Relaxed structures: GaAs0.625P0.375/GaAs on GaAs0.625P0.375(001)

Each layer is strained to the substrate's lattice, and an alloy is one quasirandom cell.

Bulk GaAs, strained in its (001) plane (GaAs), relaxed in r2SCAN+rVV10:
{"group": "I-4m2", "cell": {"a": 3.939, "c": 5.72}, "sites": [["As", "2d", 0, 0.5, 0.75], ["Ga", "2a", 0, 0, 0]]}

A superlattice of the two layers (41 As, 48 Ga and 7 P atoms), relaxed in r2SCAN:
96
Lattice="7.8772 0 0 0 7.8772 0 0 0 33.8591" pbc="T T T"
Ga 3.939 0.001 0.67
Ga 3.939 3.937 0.654
Ga 0 3.953 0.674
Ga 0 7.862 0.692
As 1.978 3.947 2.085
As 5.899 3.947 2.085
As 1.978 7.868 2.111
As 5.899 7.868 2.111
Ga 1.971 1.982 3.506
Ga 5.906 1.982 3.506
Ga 2.013 5.894 3.54
Ga 5.864 5.894 3.54
As 0 1.992 4.928
As 3.939 1.988 4.928
As 0 5.889 4.923
P 3.939 5.886 4.912
Ga 3.939 3.99 6.338
Ga 3.939 7.822 6.255
Ga 0 7.876 6.308
Ga 0 3.945 6.388
P 1.984 3.956 7.697
P 5.893 3.956 7.697
As 1.986 7.864 7.697
As 5.892 7.864 7.697
Ga 2.02 2.018 9.049
Ga 5.858 2.018 9.049
Ga 1.972 5.863 9.094
Ga 5.905 5.863 9.094
As 0 1.985 10.426
P 3.939 1.988 10.422
P 0 5.888 10.42
P 3.939 5.89 10.422
Ga 3.939 7.875 11.729
Ga 3.939 3.941 11.766
Ga 0 3.991 11.816
Ga 0 7.822 11.778
As 1.986 3.955 13.211
As 5.891 3.955 13.211
As 1.986 7.859 13.184
As 5.891 7.859 13.184
Ga 1.97 1.962 14.592
Ga 5.907 1.962 14.592
Ga 2.029 5.913 14.649
Ga 5.848 5.913 14.65
As 0 1.964 16.016
As 3.939 1.965 16.017
As 0 5.912 16.013
P 3.939 5.912 16.039
Ga 0 3.942 17.432
Ga 3.939 3.976 17.404
Ga 3.939 7.84 17.411
Ga 0 7.873 17.44
As 1.977 3.945 18.846
As 5.9 3.945 18.846
As 1.977 7.87 18.851
As 5.9 7.87 18.851
Ga 1.979 1.97 20.267
Ga 5.898 1.97 20.267
Ga 1.97 5.906 20.28
Ga 5.907 5.906 20.28
As 0 1.97 21.686
As 3.939 1.97 21.703
As 0 5.907 21.703
As 3.939 5.907 21.705
Ga 0 0.004 23.121
Ga 3.939 0 23.127
Ga 0 3.935 23.121
Ga 3.939 3.938 23.128
As 1.968 0.001 24.551
As 5.909 0.001 24.551
As 1.968 3.937 24.551
As 5.909 3.937 24.551
Ga 1.969 1.969 25.977
Ga 5.908 1.969 25.977
Ga 1.969 5.907 25.976
Ga 5.908 5.907 25.976
As 0 1.97 27.402
As 3.939 1.97 27.402
As 0 5.907 27.402
As 3.939 5.907 27.404
Ga 0 0 28.825
Ga 3.939 0.001 28.828
Ga 0 3.938 28.828
Ga 3.939 3.936 28.831
As 1.967 0.002 30.252
As 5.91 0.002 30.252
As 1.967 3.936 30.257
As 5.91 3.936 30.257
Ga 1.96 1.967 31.685
Ga 5.917 1.967 31.685
Ga 1.97 5.91 31.675
Ga 5.907 5.91 31.675
As 0 1.965 33.127
As 3.939 1.965 33.097
As 0 5.912 33.099
As 3.939 5.912 33.098
